Relaxed structures from a DFT study of Cl on O's site in amorphous InGaZnO4 of low density (4.75 g/cm³)

They can include metastable forms and reference structures, such as a clean host or a free molecule. Learned potentials proposed many of the starting structures, and made any amorphous part.

A periodic cell (1 Cl, 24 Ga, 24 In, 95 O and 24 Zn atoms, charge +1), relaxed in r2SCAN:
168
Lattice="13.9776 0 0 0 13.9776 0 0 0 13.9776" pbc="T T T"
Zn 8.605 12.65 0.002
In 5.806 4.062 0.05
O 2.141 1.325 0.213
O 12.778 3.063 0.243
In 0.548 4.418 0.245
O 13.198 0.345 0.272
Zn 3.961 0.514 0.337
O 13.451 10.258 0.261
O 10.536 12.61 0.252
O 2.36 5.664 0.492
O 10.658 5.362 0.662
O 10.242 9.625 0.724
Ga 10.637 7.787 0.845
Ga 8.843 5.619 0.941
O 8.768 7.441 0.927
O 7.549 11.521 1.135
In 11.679 11.004 1.166
In 5.289 7.508 1.35
Ga 12.834 1.651 1.536
Zn 10.836 3.652 1.452
In 8.371 9.519 1.512
O 0.323 7.542 1.624
O 3.369 8.335 1.57
O 6.314 9.223 1.605
In 0.847 11.847 1.637
Ga 2.064 7.022 1.675
O 4.207 11.376 1.944
O 4.63 0.61 2.053
O 5.71 3.583 2.077
Ga 5.999 11.04 2.056
Zn 1.824 1.234 2.232
O 12.918 12.409 2.218
O 0.222 4.656 2.324
O 1.977 13.339 2.45
O 2.843 2.897 2.473
O 11.312 7.284 2.501
O 8.651 4.875 2.65
Ga 3.231 9.91 2.602
O 11.523 2.423 2.674
O 0.083 1.71 2.842
Ga 4.596 2.297 2.836
O 1.441 10.189 2.766
Zn 3.757 13.094 3.05
O 5.559 6.418 3.114
In 13.151 6.434 3.051
O 11.96 10.108 3.127
Zn 6.784 4.684 3.216
Ga 1.885 4.22 3.293
O 2.368 6.128 3.286
O 8.959 9.608 3.521
O 6.268 11.091 3.902
Ga 12.539 11.702 3.876
In 13.05 3.05 4.092
Ga 4.02 6.027 4.119
In 10.904 8.642 4.098
In 9.967 5.176 4.237
Zn 0.456 9.495 4.34
O 3.89 9.585 4.257
O 12.081 5.011 4.396
O 11.069 12.547 4.547
O 5.022 2.043 4.573
O 13.263 7.86 4.633
Ga 7.639 10.162 4.657
O 0.92 3.734 4.782
O 3.546 4.396 4.796
O 3.949 12.98 4.947
O 9.902 7.027 5.042
O 6.672 5.028 5.136
Zn 6.317 7.004 5.125
O 13.81 11.184 5.084
In 4.671 11.134 5.42
Zn 5.156 3.63 5.595
O 9.35 3.755 5.649
O 7.171 8.625 5.633
Zn 4.823 0.511 5.735
O 4.458 6.889 5.655
Zn 3.421 8.407 5.704
Zn 10.081 11.38 5.655
O 8.213 11.441 5.877
O 12.255 2.844 6.112
Zn 2.062 4.472 6.078
O 1.513 8.71 6.122
O 10.454 9.511 6.057
Zn 11.791 13.33 6.084
O 6.708 0.374 6.236
O 13.593 13.941 6.154
Zn 10.283 2.334 6.356
Zn 12.391 4.8 6.424
Zn 0.544 12.332 6.441
In 13.84 7.507 6.643
In 8.919 8.037 6.565
Ga 7.27 12.704 6.814
In 7.705 4.341 6.86
O 0.254 5.467 6.938
O 10.779 0.699 7.138
O 3.843 9.827 7.054
O 5.777 11.688 7.148
O 5.842 3.459 7.425
In 13.016 1.424 7.498
O 8.382 6.159 7.513
O 10.857 11.957 7.48
O 4.439 1.243 7.704
Ga 2.094 9.671 7.654
O 1.509 11.422 7.772
O 2.643 4.439 7.887
O 13.009 8.778 7.933
O 11.538 5.569 8.004
In 6.724 1.407 8.054
In 11.22 9.807 8.059
Zn 3.974 3.134 8.235
O 8.364 2.835 8.297
Ga 9.944 13.38 8.301
O 8.136 13.492 8.258
O 9.889 8.154 8.45
O 0.379 2.708 8.502
Ga 0.907 4.49 8.469
Zn 4.74 10.955 8.479
Ga 9.894 6.305 8.552
O 13.467 0.102 9.082
O 1.56 8.782 9.17
Cl 11.33 2.434 9.448
O 2.616 13.653 9.426
Ga 4.11 0.718 9.47
Zn 13.834 9.688 9.548
Ga 2.155 11.889 9.517
In 1.147 1.176 9.77
Ga 9.166 3.397 9.826
O 12.11 10.552 9.765
In 12.042 4.778 9.911
O 0.071 5.299 9.877
O 3.618 10.9 9.889
O 5.894 0.811 9.966
O 3.141 2.256 10.021
O 9.787 5.119 9.982
O 10.507 13.431 10.019
In 12.467 12.568 10.104
O 0.604 11.521 10.41
Zn 2.066 8.187 10.895
O 8.737 2.431 11.291
Zn 9.579 0.445 11.388
Zn 0.992 5.508 11.553
O 2.678 6.552 11.621
O 1.126 1.026 11.776
O 11.718 4.243 11.876
In 6.369 0.773 12.004
O 0.694 9.007 12.017
O 11.303 0.989 12.222
In 2.852 2.352 12.233
O 12.668 12.411 12.167
O 1.415 3.845 12.449
In 0.288 11.052 12.429
O 4.357 0.724 12.5
O 8.113 13.708 12.46
O 4.19 3.933 12.74
Ga 11.556 2.688 12.834
Ga 3.496 5.643 13
Ga 8.452 3.019 13.074
Zn 11.811 5.744 13.07
O 13.784 6.052 13.064
O 6.792 2.302 13.33
O 11.654 7.651 13.333
Ga 11.793 13.544 13.278
Ga 0.917 0.202 13.37
O 1.353 12.404 13.622
O 7.84 4.692 13.704
In 13.663 8.154 13.661
O 5.133 6.156 13.834
O 10.014 2.693 13.915

A periodic cell (1 Cl, 24 Ga, 24 In, 95 O and 24 Zn atoms, charge +1), relaxed in HSE06:
168
Lattice="13.9776 0 0 0 13.9776 0 0 0 13.9776" pbc="T T T"
In 5.803 4.064 0.044
O 2.141 1.309 0.22
O 12.77 3.074 0.235
In 0.534 4.448 0.237
O 13.408 10.244 0.231
O 10.545 12.597 0.242
O 13.193 0.361 0.28
Zn 3.944 0.487 0.342
O 2.351 5.686 0.467
O 10.658 5.364 0.666
O 10.229 9.627 0.725
Ga 10.635 7.795 0.832
Ga 8.85 5.621 0.943
O 8.774 7.439 0.922
O 7.54 11.508 1.124
In 11.676 10.991 1.157
In 5.28 7.5 1.337
Ga 12.836 1.68 1.532
Zn 10.803 3.64 1.454
In 8.356 9.513 1.483
O 0.324 7.533 1.609
O 3.376 8.329 1.594
O 6.306 9.212 1.554
Ga 2.063 7.022 1.667
In 0.853 11.877 1.656
O 4.21 11.374 1.931
Ga 5.995 11.02 2.04
O 4.636 0.613 2.052
O 5.719 3.578 2.062
Zn 1.823 1.243 2.243
O 12.918 12.381 2.21
O 0.222 4.684 2.307
O 2.852 2.901 2.492
O 11.329 7.314 2.487
O 1.984 13.349 2.475
Ga 3.225 9.921 2.592
O 11.532 2.434 2.68
O 8.679 4.868 2.653
O 1.435 10.192 2.723
O 0.081 1.743 2.837
Ga 4.606 2.298 2.831
In 13.145 6.446 3.046
O 5.569 6.407 3.09
O 11.919 10.113 3.132
Zn 3.772 13.098 3.056
Zn 6.801 4.674 3.207
Ga 1.876 4.228 3.278
O 2.394 6.112 3.26
O 8.921 9.595 3.493
O 6.242 11.044 3.887
Ga 12.53 11.694 3.87
In 13.048 3.063 4.095
Ga 4.037 6.015 4.097
In 10.836 8.654 4.059
In 9.955 5.162 4.267
Zn 0.466 9.493 4.316
O 3.827 9.646 4.274
O 12.063 5.011 4.395
O 5.04 2.053 4.565
O 13.333 7.836 4.623
O 11.088 12.548 4.565
Ga 7.63 10.16 4.652
O 0.908 3.769 4.767
O 3.555 4.406 4.807
O 9.881 7.029 5.013
O 13.829 11.187 5.05
O 3.969 12.986 4.957
O 6.692 5.025 5.132
Zn 6.327 7 5.124
In 4.676 11.146 5.429
Zn 5.165 3.637 5.593
O 4.465 6.907 5.613
O 7.194 8.62 5.636
Zn 4.829 0.531 5.738
O 9.346 3.743 5.668
Zn 3.434 8.423 5.701
Zn 10.069 11.384 5.657
O 8.199 11.481 5.821
O 10.439 9.504 6.041
O 12.273 2.829 6.112
Zn 2.066 4.478 6.071
Zn 11.807 13.309 6.111
O 1.536 8.705 6.158
O 13.609 13.917 6.202
O 6.705 0.386 6.271
Zn 10.309 2.317 6.34
Zn 12.392 4.794 6.434
Zn 0.584 12.305 6.419
In 13.868 7.514 6.633
In 8.93 8.025 6.559
Ga 7.273 12.71 6.817
In 7.7 4.339 6.87
O 0.238 5.477 6.954
O 3.87 9.82 7.069
O 5.795 11.675 7.144
O 10.794 0.686 7.151
O 5.838 3.475 7.428
In 13.027 1.41 7.511
O 8.392 6.153 7.505
O 10.837 11.938 7.476
O 4.439 1.262 7.727
Ga 2.129 9.663 7.676
O 1.53 11.409 7.786
O 2.622 4.43 7.887
O 13 8.766 7.91
O 11.515 5.55 8.02
In 11.221 9.796 8.044
In 6.705 1.418 8.072
O 8.32 2.85 8.326
Zn 3.976 3.157 8.272
Ga 9.947 13.366 8.307
O 8.146 13.479 8.256
O 9.886 8.155 8.438
O 0.387 2.686 8.503
Ga 0.892 4.476 8.467
Zn 4.782 10.918 8.491
Ga 9.886 6.307 8.564
O 13.451 0.116 9.121
O 1.573 8.791 9.188
Cl 11.306 2.445 9.432
O 2.612 13.656 9.44
Ga 4.101 0.725 9.481
Zn 13.845 9.71 9.505
Ga 2.171 11.885 9.532
O 12.122 10.57 9.724
In 1.143 1.168 9.787
Ga 9.146 3.413 9.836
In 12.024 4.766 9.914
O 0.051 5.255 9.882
O 3.647 10.92 9.898
O 5.886 0.81 9.976
O 3.136 2.254 10.042
O 9.766 5.13 9.992
O 10.509 13.419 10.022
In 12.465 12.569 10.12
O 0.622 11.508 10.426
Zn 2.086 8.204 10.924
O 8.748 2.444 11.298
Zn 9.574 0.44 11.39
Zn 0.994 5.491 11.547
O 2.685 6.532 11.598
O 1.135 1.031 11.787
O 11.695 4.239 11.869
In 6.357 0.767 12.011
O 0.753 9.015 12.083
O 11.288 0.988 12.244
In 2.852 2.35 12.248
O 12.69 12.427 12.169
In 0.294 11.047 12.442
O 4.36 0.722 12.509
O 1.424 3.843 12.476
O 8.092 13.705 12.456
O 4.189 3.927 12.749
Ga 11.54 2.691 12.837
Ga 3.495 5.638 12.987
O 13.772 6.054 13.048
Ga 8.442 3.028 13.07
Zn 11.799 5.744 13.067
O 6.782 2.316 13.302
O 11.655 7.654 13.327
Ga 11.801 13.543 13.285
Ga 0.907 0.205 13.375
O 1.332 12.406 13.642
O 7.835 4.692 13.72
In 13.657 8.153 13.659
O 5.127 6.154 13.827
O 9.997 2.696 13.914
Zn 8.607 12.644 13.974

A periodic cell (1 Cl, 24 Ga, 24 In, 95 O and 24 Zn atoms, charge -1), relaxed in r2SCAN:
168
Lattice="13.9776 0 0 0 13.9776 0 0 0 13.9776" pbc="T T T"
In 5.81 4.015 0.082
O 2.138 1.328 0.239
O 9.959 2.554 0.171
O 12.768 3.09 0.227
In 0.519 4.441 0.181
O 13.448 10.177 0.204
O 13.199 0.382 0.305
O 10.549 12.57 0.256
Zn 3.97 0.543 0.371
O 2.349 5.658 0.454
O 10.643 5.386 0.573
O 10.256 9.565 0.658
Ga 10.626 7.694 0.76
Ga 8.832 5.588 0.933
O 8.737 7.41 0.889
In 11.698 10.938 1.12
O 7.555 11.516 1.076
In 5.305 7.489 1.36
In 8.385 9.499 1.446
Zn 10.793 3.737 1.526
O 0.317 7.512 1.525
O 3.375 8.335 1.524
O 6.318 9.223 1.522
Ga 12.838 1.723 1.56
Ga 2.062 7.021 1.635
In 0.876 11.894 1.698
O 4.218 11.37 1.937
Ga 6.019 11.027 2.018
O 4.656 0.619 2.082
O 5.749 3.567 2.116
O 12.915 12.383 2.191
Zn 1.812 1.268 2.262
O 0.267 4.674 2.258
O 11.347 7.304 2.416
O 2.878 2.903 2.458
O 1.997 13.377 2.517
O 8.699 4.83 2.644
Ga 3.24 9.894 2.578
O 11.543 2.487 2.699
O 1.451 10.192 2.758
O 0.07 1.73 2.882
Ga 4.614 2.307 2.885
In 13.14 6.407 2.989
O 5.594 6.407 3.108
O 11.978 10.097 3.089
Zn 3.793 13.098 3.062
Ga 1.9 4.247 3.23
O 2.413 6.145 3.249
Zn 6.829 4.689 3.253
O 8.988 9.625 3.438
O 6.298 11.056 3.859
Ga 12.521 11.682 3.854
In 10.893 8.63 4.023
Ga 4.059 6.034 4.117
In 13.029 3.068 4.188
O 3.884 9.537 4.23
O 12.095 5.034 4.346
In 9.983 5.153 4.288
Zn 0.44 9.501 4.326
O 11.044 12.523 4.52
O 5.028 2.036 4.621
O 13.264 7.865 4.557
Ga 7.701 10.158 4.615
O 0.96 3.731 4.715
O 3.599 4.393 4.756
O 9.788 7.072 4.882
O 3.979 12.929 4.95
O 13.8 11.203 5.067
O 6.697 5.016 5.168
Zn 6.367 6.98 5.226
In 4.712 11.076 5.376
Zn 5.187 3.643 5.638
O 4.468 6.925 5.646
O 7.214 8.643 5.603
Zn 4.833 0.475 5.747
Zn 3.36 8.397 5.707
Zn 11.707 13.707 5.748
O 9.457 3.861 5.771
Zn 10.225 11.343 5.795
O 8.326 11.431 5.796
Zn 2.101 4.339 6.038
O 10.62 9.442 6.042
O 13.533 0.057 6.146
O 1.429 8.691 6.124
O 6.697 0.231 6.225
O 12.226 2.837 6.155
In 13.749 7.415 6.549
In 8.986 8.039 6.532
Zn 0.402 12.391 6.468
Zn 12.153 4.725 6.62
Zn 10.014 2.375 6.84
Ga 7.329 12.597 6.799
O 0.112 5.39 6.889
In 7.731 4.346 6.968
O 3.749 9.863 7.014
O 5.881 11.49 7.088
O 10.792 0.629 7.181
O 5.796 3.541 7.483
O 8.309 6.249 7.47
In 12.934 1.452 7.597
Ga 2.001 9.707 7.614
O 10.841 11.795 7.613
O 4.498 1.235 7.676
O 2.626 4.396 7.822
O 1.395 11.445 7.773
O 11.393 5.93 7.888
In 6.778 1.346 8.009
O 8.4 2.607 7.962
O 12.958 8.425 8.147
In 11.238 9.723 8.159
Zn 4.018 3.177 8.268
Ga 9.984 13.284 8.322
O 8.172 13.359 8.254
Ga 0.869 4.501 8.409
Zn 4.744 10.944 8.42
O 0.426 2.698 8.497
O 9.741 8.273 8.494
Ga 9.735 6.373 8.677
O 13.473 0.111 9.12
Cl 11.312 2.945 9.15
O 1.605 8.865 9.189
O 2.602 13.689 9.33
Ga 4.129 0.708 9.419
Ga 2.149 11.924 9.481
O 0.376 5.644 9.711
In 12.48 6.767 9.681
In 1.163 1.207 9.769
Zn 13.896 9.631 9.8
O 12.209 10.522 9.804
O 5.904 0.736 9.948
O 3.666 11.025 9.854
O 3.197 2.252 10.023
O 10.549 13.44 10.039
O 9.209 5.413 10.102
In 12.497 12.56 10.128
O 0.659 11.576 10.473
Ga 9.87 3.87 10.63
Zn 2.083 8.08 10.832
Zn 9.606 0.539 11.327
O 8.897 2.502 11.408
Zn 1.012 5.431 11.467
O 2.723 6.531 11.639
O 1.198 0.961 11.773
O 11.214 4.118 11.909
O 0.64 8.995 11.882
In 6.357 0.729 11.982
In 2.875 2.325 12.227
O 12.699 12.423 12.204
O 11.301 0.981 12.27
O 1.411 3.805 12.408
O 8.141 13.726 12.423
O 4.355 0.693 12.529
In 0.319 11.06 12.466
Zn 11.717 5.772 12.727
O 4.197 3.901 12.771
O 13.717 5.984 12.94
Ga 11.437 2.65 12.974
Ga 3.529 5.625 13.006
Ga 8.449 2.894 13.198
O 11.614 7.63 13.221
Ga 11.802 13.542 13.314
Ga 0.909 0.215 13.393
O 6.76 2.22 13.364
In 13.622 8.089 13.544
O 7.836 4.602 13.744
O 1.355 12.414 13.682
O 5.155 6.12 13.856
Zn 8.627 12.655 13.933

A periodic cell (1 Cl, 24 Ga, 24 In, 95 O and 24 Zn atoms, charge -1), relaxed in HSE06:
168
Lattice="13.9776 0 0 0 13.9776 0 0 0 13.9776" pbc="T T T"
In 5.833 4.038 0.066
In 0.544 4.428 0.14
O 13.363 10.143 0.118
O 9.953 2.514 0.199
O 12.803 3.061 0.235
O 13.235 0.379 0.322
O 2.147 1.336 0.252
O 10.576 12.58 0.264
Zn 3.968 0.559 0.409
O 2.367 5.69 0.384
O 10.693 5.29 0.625
O 10.196 9.637 0.575
Ga 10.608 7.803 0.691
O 8.762 7.402 0.848
Ga 8.904 5.584 0.949
In 11.697 10.933 1.097
O 7.552 11.516 1.098
In 5.285 7.494 1.313
O 6.303 9.222 1.447
In 8.361 9.489 1.419
O 0.314 7.528 1.455
O 3.371 8.349 1.503
Ga 12.866 1.717 1.582
Zn 10.732 3.647 1.636
Ga 2.051 7.027 1.579
In 0.904 11.974 1.75
O 4.225 11.381 1.943
Ga 6.015 11.006 2.015
O 4.68 0.654 2.111
O 5.768 3.581 2.09
O 0.322 4.726 2.178
O 12.927 12.363 2.178
Zn 1.832 1.313 2.284
O 11.355 7.421 2.32
O 2.903 2.934 2.481
Ga 3.223 9.907 2.549
O 2.029 13.424 2.571
O 11.542 2.354 2.732
O 8.745 4.812 2.66
O 1.435 10.215 2.707
O 0.101 1.8 2.899
Ga 4.641 2.346 2.9
In 13.086 6.41 2.858
O 5.596 6.406 3.04
O 11.887 10.133 3.075
Zn 3.833 13.123 3.081
Ga 1.895 4.291 3.195
Zn 6.85 4.708 3.225
O 2.438 6.171 3.188
O 8.948 9.527 3.405
Ga 12.495 11.685 3.834
O 6.282 10.961 3.857
O 12.003 4.965 3.997
In 10.876 8.609 3.996
Ga 4.073 6.056 4.053
In 13.014 3.109 4.198
O 3.804 9.591 4.229
Zn 0.429 9.49 4.286
In 9.962 5.1 4.358
O 13.268 7.828 4.481
O 11.043 12.534 4.526
O 5.082 2.095 4.637
Ga 7.7 10.084 4.606
O 0.929 3.848 4.685
O 3.605 4.427 4.711
O 9.882 7.025 4.928
O 13.796 11.202 5.019
O 4.05 12.953 4.966
O 6.756 5.037 5.141
Zn 6.364 6.962 5.278
In 4.699 11.075 5.37
Zn 5.176 3.719 5.65
O 4.459 6.955 5.578
O 7.272 8.59 5.63
Zn 4.926 0.515 5.728
Zn 3.331 8.408 5.687
O 8.343 11.383 5.739
Zn 11.671 13.77 5.713
Zn 10.241 11.315 5.778
O 9.447 3.877 5.893
Zn 2.142 4.298 6.004
O 10.623 9.414 6.022
O 1.398 8.67 6.109
O 6.753 0.142 6.235
O 13.495 0.054 6.169
O 12.252 2.858 6.178
Zn 0.376 12.376 6.438
In 13.712 7.386 6.472
In 9.037 7.988 6.548
Ga 7.343 12.488 6.775
Zn 9.873 2.315 6.902
O 13.955 5.383 6.933
In 7.653 4.368 7.026
Zn 12.072 4.602 6.96
O 3.704 9.863 7.006
O 5.898 11.395 7.071
O 10.743 0.614 7.189
O 5.657 3.904 7.49
O 8.308 6.244 7.534
In 12.917 1.441 7.613
Ga 1.95 9.703 7.591
O 10.815 11.753 7.606
O 4.661 1.3 7.713
O 2.565 4.355 7.8
O 1.377 11.451 7.765
O 8.231 2.565 7.954
O 12.948 8.428 8.046
In 6.836 1.108 8.098
O 11.328 5.916 8.074
In 11.253 9.707 8.152
O 8.171 13.248 8.263
Ga 9.993 13.23 8.335
Zn 4.072 3.293 8.374
Ga 0.834 4.505 8.397
Zn 4.742 10.864 8.412
O 0.37 2.701 8.541
O 9.732 8.296 8.515
Ga 9.673 6.411 8.798
Cl 11.18 2.908 9.128
O 13.456 0.132 9.152
O 1.603 8.886 9.185
O 2.597 13.732 9.26
Ga 4.14 0.73 9.402
Ga 2.154 11.955 9.459
O 0.356 5.628 9.713
In 12.531 6.871 9.701
In 1.157 1.22 9.777
Zn 13.921 9.656 9.845
O 12.242 10.546 9.766
O 3.683 11.091 9.848
O 5.895 0.624 10.004
O 3.235 2.27 10.021
O 10.553 13.428 10.044
O 9.173 5.45 10.227
In 12.51 12.565 10.151
O 0.691 11.602 10.496
Ga 9.864 3.906 10.708
Zn 2.118 8.101 10.826
Zn 9.623 0.531 11.363
O 8.914 2.509 11.444
Zn 1.03 5.425 11.451
O 2.757 6.519 11.579
O 1.265 0.942 11.769
O 11.251 4.089 11.923
O 0.693 9.02 11.893
In 6.354 0.697 12.028
In 2.912 2.327 12.228
O 12.735 12.449 12.209
O 11.31 0.979 12.302
O 1.439 3.788 12.386
O 8.14 13.716 12.446
In 0.342 11.075 12.487
O 4.368 0.702 12.568
O 4.224 3.906 12.758
Zn 11.722 5.708 12.844
O 13.722 5.97 12.925
Ga 11.438 2.643 13.024
Ga 3.561 5.635 12.959
Ga 8.452 2.883 13.23
O 11.6 7.602 13.184
Ga 11.835 13.547 13.335
Ga 0.933 0.224 13.396
O 6.758 2.231 13.353
In 13.603 8.083 13.481
O 1.354 12.418 13.722
O 7.868 4.593 13.788
O 5.179 6.137 13.806
Zn 8.65 12.646 13.959

A periodic cell (24 Ga, 24 In, 96 O and 24 Zn atoms), relaxed in r2SCAN:
168
Lattice="13.9776 0 0 0 13.9776 0 0 0 13.9776" pbc="T T T"
In 0.596 4.341 0.189
O 13.41 10.118 0.215
O 13.264 0.316 0.329
O 2.154 1.35 0.278
O 12.861 2.994 0.283
O 10.555 12.606 0.338
Zn 3.966 0.553 0.423
O 2.39 5.648 0.423
O 10.225 9.645 0.51
O 10.747 5.274 0.574
Ga 10.623 7.808 0.589
O 8.788 7.401 0.793
Ga 8.948 5.578 0.92
In 11.693 10.94 1.148
O 7.543 11.513 1.051
In 5.286 7.478 1.312
In 8.378 9.489 1.376
Zn 10.846 3.599 1.513
O 0.311 7.513 1.5
O 3.36 8.336 1.479
O 6.316 9.203 1.48
Ga 12.889 1.621 1.624
Ga 2.049 7.01 1.594
In 0.879 11.931 1.755
O 4.214 11.358 1.944
O 5.777 3.556 1.974
Ga 6.016 11.001 2.002
O 4.687 0.64 2.114
O 0.305 4.676 2.22
O 11.367 7.457 2.237
O 12.914 12.396 2.228
Zn 1.839 1.297 2.31
O 2.876 2.933 2.521
O 2.024 13.405 2.538
O 8.684 4.805 2.604
Ga 3.216 9.878 2.554
O 11.523 2.301 2.685
Ga 4.643 2.355 2.846
In 13.036 6.361 2.826
O 1.427 10.194 2.76
O 0.111 1.765 2.963
O 5.569 6.393 3.069
O 11.891 10.159 3.133
Zn 3.822 13.097 3.057
Zn 6.795 4.688 3.162
O 2.397 6.188 3.226
Ga 1.875 4.294 3.261
O 8.967 9.565 3.372
O 6.293 10.991 3.846
O 11.907 4.933 3.939
Ga 12.475 11.736 3.896
In 10.855 8.581 3.964
Ga 4.027 6.068 4.083
In 12.986 3.098 4.202
O 3.843 9.512 4.213
In 9.857 5.057 4.334
Zn 0.358 9.51 4.286
O 13.172 7.827 4.457
O 5.127 2.105 4.582
Ga 7.699 10.076 4.576
O 11.036 12.598 4.606
O 3.564 4.414 4.718
O 0.859 3.995 4.773
O 9.703 7.022 4.812
O 4.046 12.951 4.939
O 6.793 5.023 5.096
O 13.757 11.209 5.093
Zn 6.351 6.961 5.159
In 4.678 11.055 5.335
Zn 5.149 3.693 5.622
O 4.454 6.941 5.611
O 7.236 8.579 5.596
Zn 4.942 0.51 5.661
Zn 3.297 8.386 5.694
O 8.359 11.313 5.773
Zn 10.266 11.298 5.788
Zn 11.633 13.89 5.776
O 9.502 3.917 6.047
O 10.643 9.365 6.03
O 12.205 2.738 6.102
Zn 2.16 4.275 6.057
O 1.325 8.637 6.106
O 6.75 0.103 6.206
O 13.397 0.099 6.41
In 13.633 7.355 6.407
In 9.001 7.959 6.517
Zn 0.231 12.407 6.55
Ga 7.325 12.438 6.756
Zn 11.481 4.331 6.854
In 7.562 4.371 7.019
O 3.629 9.87 6.978
O 5.862 11.363 7.055
O 10.625 0.592 7.307
Zn 9.775 2.317 7.276
O 13.704 5.45 7.254
O 5.535 3.998 7.45
O 11.053 6.077 7.458
Ga 1.894 9.679 7.591
O 10.782 11.698 7.644
O 4.633 1.303 7.663
O 8.145 6.237 7.715
In 12.656 1.552 7.844
O 1.244 11.393 7.811
O 2.507 4.387 7.859
In 6.792 1.021 8.098
O 8.065 2.611 8.065
O 12.841 8.202 8.185
In 11.222 9.672 8.162
O 8.104 13.18 8.285
Zn 4.038 3.277 8.379
Zn 4.682 10.892 8.383
Ga 9.928 13.152 8.38
Ga 0.782 4.437 8.46
O 9.661 8.314 8.522
O 0.301 2.684 8.636
O 11.172 3.118 8.657
Ga 9.656 6.452 8.703
In 12.476 6.275 9.004
O 1.536 8.806 9.168
O 2.54 13.699 9.195
O 13.313 0.184 9.323
Ga 4.088 0.694 9.339
Ga 2.095 11.93 9.454
In 1.107 1.168 9.8
O 12.232 10.465 9.778
O 3.605 11.02 9.814
O 0.183 5.494 9.864
Zn 13.924 9.648 9.864
O 5.827 0.518 9.97
O 3.218 2.247 9.987
O 10.562 5.65 10.083
O 10.488 13.344 10.089
In 12.455 12.509 10.204
Ga 10.619 3.731 10.304
O 0.651 11.59 10.527
Zn 2.075 8.06 10.818
O 9.314 2.679 11.159
Zn 9.681 0.581 11.353
Zn 1.016 5.42 11.549
O 2.716 6.499 11.601
O 1.343 0.862 11.784
O 11.759 3.954 11.762
O 0.608 8.962 11.857
In 6.376 0.675 11.976
O 11.421 0.897 12.245
In 2.942 2.308 12.209
O 12.635 12.282 12.267
O 1.441 3.743 12.387
O 8.2 13.769 12.429
In 0.33 11.03 12.52
O 4.417 0.723 12.605
O 4.241 3.905 12.724
Zn 11.785 5.601 12.836
O 6.927 2.418 12.923
Ga 11.613 2.566 12.945
Ga 8.635 3.083 12.877
Ga 3.568 5.618 12.978
O 13.753 5.945 13.009
O 11.607 7.539 13.072
Ga 0.977 0.194 13.426
Ga 11.838 13.489 13.361
In 13.595 8.055 13.537
O 7.962 4.69 13.632
O 1.374 12.379 13.727
O 5.205 6.136 13.777
In 5.943 4.038 13.911
Zn 8.652 12.671 13.948
O 10.032 2.602 13.955
